Relaxed crystal structures

Ag8Hg4FeGe3O16 (C2), relaxed in r2SCAN:
{"group": "C2", "cell": {"a": 13.742, "b": 10.814, "c": 6.635, "beta": 107.17}, "sites": [["Ag", "4c", 0.0914, 0, 0.912], ["Ag", "4c", 0.1014, 0.5012, 0.4497], ["Ag", "4c", 0.1669, 0.4921, 0.9019], ["Ag", "4c", 0.1752, 0.9915, 0.3736], ["Hg", "2a", 0, 0.2993, 0], ["Hg", "2b", 0, 0.8105, 0.5], ["Hg", "4c", 0.2431, 0.6962, 0.2656], ["Fe", "2a", 0, 0.725, 0], ["Ge", "2b", 0, 0.2228, 0.5], ["Ge", "4c", 0.245, 0.746, 0.7636], ["O", "4c", 0.008, 0.3336, 0.3081], ["O", "4c", 0.0192, 0.8439, 0.206], ["O", "4c", 0.0924, 0.6151, 0.1352], ["O", "4c", 0.1025, 0.1238, 0.6139], ["O", "4c", 0.1322, 0.6559, 0.6879], ["O", "4c", 0.1458, 0.1507, 0.157], ["O", "4c", 0.2379, 0.8355, 0.9806], ["O", "4c", 0.2473, 0.3343, 0.4534]]}

Ag8Hg3Ge4MoO16 (C2), relaxed in r2SCAN:
{"group": "C2", "cell": {"a": 15.089, "b": 10.195, "c": 6.7, "beta": 111.21}, "sites": [["Ag", "4c", 0.1056, 0, 0.868], ["Ag", "4c", 0.1133, 0.9897, 0.3196], ["Ag", "4c", 0.1241, 0.4684, 0.3593], ["Ag", "4c", 0.1413, 0.4632, 0.8101], ["Hg", "2a", 0, 0.1851, 0], ["Hg", "4c", 0.2485, 0.2162, 0.7701], ["Ge", "2a", 0, 0.6972, 0], ["Ge", "2b", 0, 0.2388, 0.5], ["Ge", "4c", 0.2291, 0.7387, 0.7242], ["Mo", "2b", 0, 0.7815, 0.5], ["O", "4c", 0.0034, 0.8076, 0.2102], ["O", "4c", 0.0107, 0.3371, 0.7246], ["O", "4c", 0.1024, 0.1353, 0.5755], ["O", "4c", 0.1065, 0.6088, 0.0773], ["O", "4c", 0.107, 0.6791, 0.5862], ["O", "4c", 0.222, 0.0854, 0.1903], ["O", "4c", 0.2252, 0.8411, 0.9296], ["O", "4c", 0.247, 0.831, 0.5224]]}

Ag8CuHg4Ge3O16 (P1), relaxed in r2SCAN:
{"group": "P1", "cell": {"a": 6.578, "b": 8.671, "c": 8.685, "alpha": 76.02, "beta": 103.61, "gamma": 103.25}, "sites": [["Ag", "1a", 0.375, 0.6256, 0.6244], ["Ag", "1a", 0.8384, 0.6838, 0.6677], ["Ag", "1a", 0.2683, 0.9234, 0.9246], ["Ag", "1a", 0.7952, 0.8829, 0.8766], ["Ag", "1a", 0.9393, 0.0957, 0.1015], ["Ag", "1a", 0.4215, 0.1895, 0.1883], ["Ag", "1a", 0.6985, 0.4561, 0.4524], ["Ag", "1a", 0.2259, 0.3622, 0.3566], ["Hg", "1a", 0.0355, 0.7376, 0.3324], ["Hg", "1a", 0.8066, 0.0983, 0.4566], ["Hg", "1a", 0.5879, 0.2105, 0.7947], ["Hg", "1a", 0.3164, 0.577, 0.9694], ["Cu", "1a", 0.3051, 1.0063, 0.5393], ["Ge", "1a", 0.0929, 0.2712, 0.7682], ["Ge", "1a", 0.8154, 0.4954, 0.0457], ["Ge", "1a", 0.5339, 0.7851, 0.2774], ["O", "1a", 0.5189, 0.1697, 0.4597], ["O", "1a", 0.0925, 0.0996, 0.3826], ["O", "1a", 0.1419, 0.8021, 0.5714], ["O", "1a", 0.9359, 0.503, 0.2472], ["O", "1a", 0.3107, 0.3607, 0.6712], ["O", "1a", 0.8765, 0.3727, 0.6863], ["O", "1a", 1.0125, 0.0685, 0.7427], ["O", "1a", 0.6111, 0.8094, 0.4809], ["O", "1a", 1.0019, 0.5976, 0.9198], ["O", "1a", 0.6311, 0.6267, 0.9525], ["O", "1a", 0.6937, 0.2963, 1.0328], ["O", "1a", 0.4751, -0.0347, 0.7405], ["O", "1a", 0.75, 0.8652, 0.1778], ["O", "1a", 0.3126, 0.8802, 0.1886], ["O", "1a", 0.4632, 0.5771, 0.2708], ["O", "1a", 0.1673, 0.2775, 0.9762]]}

Ag8Hg3FeGe4O16 (Imm2), relaxed in r2SCAN:
{"group": "Imm2", "cell": {"a": 6.676, "b": 13.44, "c": 10.578}, "sites": [["Ag", "8e", 0.2146, 0.1095, 0], ["Ag", "8e", 0.2159, 0.3641, 0.0008], ["Hg", "2a", 0, 0, 0.2927], ["Hg", "4d", 0, 0.2503, 0.7342], ["Fe", "2b", 0, 0.5, 0.2579], ["Ge", "2a", 0, 0, 0.7292], ["Ge", "2b", 0, 0.5, 0.7362], ["Ge", "4d", 0, 0.257, 0.2623], ["O", "4c", 0.2221, 0, 0.824], ["O", "4c", 0.3003, 0, 0.3458], ["O", "4d", 0, 0.1048, 0.6304], ["O", "4d", 0, 0.1544, 0.1608], ["O", "4d", 0, 0.3722, 0.1756], ["O", "4d", 0, 0.396, 0.6358], ["O", "8e", 0.2164, 0.2573, 0.3574]]}

Ag8Hg4CoGe3O16 (C2), relaxed in r2SCAN:
{"group": "C2", "cell": {"a": 15.101, "b": 10.488, "c": 6.804, "beta": 115.97}, "sites": [["Ag", "4c", 0.1223, 0, 0.8871], ["Ag", "4c", 0.1234, 0.5071, 0.3864], ["Ag", "4c", 0.1591, 0.5013, 0.8471], ["Ag", "4c", 0.1594, 0.9965, 0.3469], ["Hg", "2a", 0, 0.3037, 0], ["Hg", "2b", 0, 0.8177, 0.5], ["Hg", "4c", 0.249, 0.1942, 0.7489], ["Co", "2a", 0, 0.7473, 0], ["Ge", "2b", 0, 0.2499, 0.5], ["Ge", "4c", 0.2492, 0.2558, 0.2487], ["O", "4c", 0.009, 0.3566, 0.7091], ["O", "4c", 0.0115, 0.8575, 0.2136], ["O", "4c", 0.0994, 0.1426, 0.585], ["O", "4c", 0.1026, 0.6404, 0.0866], ["O", "4c", 0.1403, 0.6664, 0.6366], ["O", "4c", 0.1405, 0.1621, 0.1353], ["O", "4c", 0.2419, 0.3452, 0.4596], ["O", "4c", 0.2462, 0.8458, 0.9647]]}

Ag8Hg3MnGe4O16 (Imm2), relaxed in r2SCAN:
{"group": "Imm2", "cell": {"a": 6.583, "b": 13.608, "c": 10.526}, "sites": [["Ag", "8e", 0.214, 0.386, 0], ["Ag", "8e", 0.2225, 0.1072, 0.0017], ["Hg", "2a", 0, 0, 0.7953], ["Hg", "4d", 0, 0.2523, 0.2576], ["Mn", "2b", 0, 0.5, 0.7488], ["Ge", "2a", 0, 0, 0.2756], ["Ge", "2b", 0, 0.5, 0.2595], ["Ge", "4d", 0, 0.2571, 0.7247], ["O", "4c", 0.2257, 0, 0.1817], ["O", "4c", 0.281, 0, 0.6633], ["O", "4d", 0, 0.1075, 0.3673], ["O", "4d", 0, 0.169, 0.8447], ["O", "4d", 0, 0.3714, 0.8096], ["O", "4d", 0, 0.3958, 0.3605], ["O", "8e", 0.2189, 0.2536, 0.6289]]}

Ag8Hg3MnGe4O16 (Imm2), relaxed in HSEsol:
{"group": "Imm2", "cell": {"a": 6.657, "b": 13.386, "c": 10.442}, "sites": [["Ag", "8e", 0.2159, 0.1143, 0], ["Ag", "8e", 0.22, 0.3535, 0.0006], ["Hg", "2a", 0, 0, 0.6966], ["Hg", "4d", 0, 0.249, 0.282], ["Mn", "2b", 0, 0.5, 0.7445], ["Ge", "2a", 0, 0, 0.2611], ["Ge", "2b", 0, 0.5, 0.2547], ["Ge", "4d", 0, 0.2546, 0.7445], ["O", "4c", 0.2179, 0, 0.1664], ["O", "4c", 0.2982, 0, 0.6472], ["O", "4d", 0, 0.1027, 0.3646], ["O", "4d", 0, 0.1466, 0.8378], ["O", "4d", 0, 0.3656, 0.8362], ["O", "4d", 0, 0.3972, 0.3574], ["O", "8e", 0.2179, 0.2571, 0.6512]]}

Ag8Hg3Ge4WO16 (P1), relaxed in r2SCAN:
{"group": "P1", "cell": {"a": 6.555, "b": 9.685, "c": 9.441, "alpha": 66.14, "beta": 115.54, "gamma": 110.67}, "sites": [["Ag", "1a", 0.375, 0.6256, 0.6244], ["Ag", "1a", 0.9146, 0.5978, 0.6679], ["Ag", "1a", 0.2714, 0.954, 0.8703], ["Ag", "1a", 0.7249, 0.9256, 0.8738], ["Ag", "1a", 0.9157, 0.1369, 0.0551], ["Ag", "1a", 0.5077, 0.1789, 0.0646], ["Ag", "1a", 0.6063, 0.3811, 0.3287], ["Ag", "1a", 0.0665, 0.3644, 0.3428], ["W", "1a", 1.022, 0.8155, 0.2109], ["Hg", "1a", 0.84, 0.0136, 0.4973], ["Hg", "1a", 0.5629, 0.2419, 0.77], ["Hg", "1a", 0.281, 0.5093, 0.9943], ["Ge", "1a", 0.3144, 1.0397, 0.4418], ["Ge", "1a", 0.0513, 0.2917, 0.7053], ["Ge", "1a", 0.8363, 0.5863, -0.0187], ["Ge", "1a", 0.516, 0.7397, 0.2853], ["O", "1a", 0.5159, 0.131, 0.3368], ["O", "1a", 0.0635, 0.1151, 0.3318], ["O", "1a", 0.1908, 0.842, 0.4158], ["O", "1a", 0.9224, 0.6273, 0.18], ["O", "1a", 0.2472, 0.3853, 0.5949], ["O", "1a", 0.8136, 0.3837, 0.6029], ["O", "1a", 0.9636, 0.0937, 0.7143], ["O", "1a", 0.6517, 0.7657, 0.4797], ["O", "1a", 1.0411, 0.6954, 0.8809], ["O", "1a", 0.5787, 0.6538, 0.8804], ["O", "1a", 0.8572, 0.3942, 1.0684], ["O", "1a", 0.4113, 0.0029, 0.6501], ["O", "1a", 0.7392, 0.8319, 0.1956], ["O", "1a", 0.3005, 0.856, 0.1653], ["O", "1a", 0.4012, 0.5605, 0.2524], ["O", "1a", 0.1831, 0.2989, 0.9124]]}

Ag8Hg4NiGe3O16 (P1), relaxed in r2SCAN:
{"group": "P1", "cell": {"a": 6.603, "b": 8.658, "c": 8.623, "alpha": 76.73, "beta": 104.33, "gamma": 101.27}, "sites": [["Ag", "1a", 0.375, 0.6256, 0.6244], ["Ag", "1a", 0.8269, 0.7494, 0.6487], ["Ag", "1a", 0.2576, 0.9699, 0.9164], ["Ag", "1a", 0.7507, 0.9132, 0.8876], ["Ag", "1a", 0.9086, 0.1367, 0.1252], ["Ag", "1a", 0.4038, 0.2423, 0.1847], ["Ag", "1a", 0.657, 0.4902, 0.4535], ["Ag", "1a", 0.2159, 0.4051, 0.3672], ["Hg", "1a", 0.003, 0.7375, 0.342], ["Hg", "1a", 0.8434, 0.1289, 0.4682], ["Hg", "1a", 0.5485, 0.2475, 0.7768], ["Hg", "1a", 0.2753, 0.6231, 0.9735], ["Ni", "1a", 0.3398, 1.0057, 0.5105], ["Ge", "1a", 0.0464, 0.3088, 0.7931], ["Ge", "1a", 0.7769, 0.5352, 0.0338], ["Ge", "1a", 0.4901, 0.8367, 0.2819], ["O", "1a", 0.5444, 0.1774, 0.4505], ["O", "1a", 0.1438, 0.1439, 0.4325], ["O", "1a", 0.1331, 0.8346, 0.5526], ["O", "1a", 0.8953, 0.5266, 0.2421], ["O", "1a", 0.2555, 0.3791, 0.6909], ["O", "1a", 0.834, 0.4155, 0.6957], ["O", "1a", 0.9666, 0.1027, 0.7847], ["O", "1a", 0.5214, 0.8563, 0.4919], ["O", "1a", 0.9614, 0.6546, 0.9201], ["O", "1a", 0.5884, 0.6713, 0.9563], ["O", "1a", 0.655, 0.3419, 1.015], ["O", "1a", 0.4486, -0.0003, 0.735], ["O", "1a", 0.7287, 0.9127, 0.2204], ["O", "1a", 0.2686, 0.9306, 0.1781], ["O", "1a", 0.4292, 0.63, 0.2737], ["O", "1a", 0.1231, 0.3307, 0.9988]]}

Ag8Hg4Ge3VO16 (Cm), relaxed in r2SCAN:
{"group": "Cm", "cell": {"a": 17.171, "b": 6.86, "c": 10.422, "beta": 127.21}, "sites": [["Ag", "4b", 0, 0.2115, 0], ["Ag", "4b", 0.0489, 0.2791, 0.5507], ["Ag", "4b", 0.2658, 0.2854, 0.7756], ["Ag", "4b", 0.2676, 0.2146, 0.2522], ["Hg", "2a", 0.1454, 0, 0.8894], ["Hg", "2a", 0.3961, 0, 0.6842], ["Hg", "2a", 0.6481, 0, 0.3269], ["Hg", "2a", 0.896, 0, 0.2013], ["Ge", "2a", 0.3992, 0, 0.1434], ["Ge", "2a", 0.6405, 0, 0.9063], ["Ge", "2a", 0.8945, 0, 0.6248], ["V", "2a", 0.1494, 0, 0.3996], ["O", "2a", 0.0432, 0, 0.2043], ["O", "2a", 0.2508, 0, 0.4019], ["O", "2a", 0.2956, 0, 0.9407], ["O", "2a", 0.4995, 0, 0.1351], ["O", "2a", 0.5383, 0, 0.7001], ["O", "2a", 0.7511, 0, 0.929], ["O", "2a", 0.7945, 0, 0.4171], ["O", "2a", 0.9995, 0, 0.6341], ["O", "4b", 0.1335, 0.2886, 0.9961], ["O", "4b", 0.1533, 0.2084, 0.4948], ["O", "4b", 0.3841, 0.3007, 0.7215], ["O", "4b", 0.4078, 0.1992, 0.2593]]}
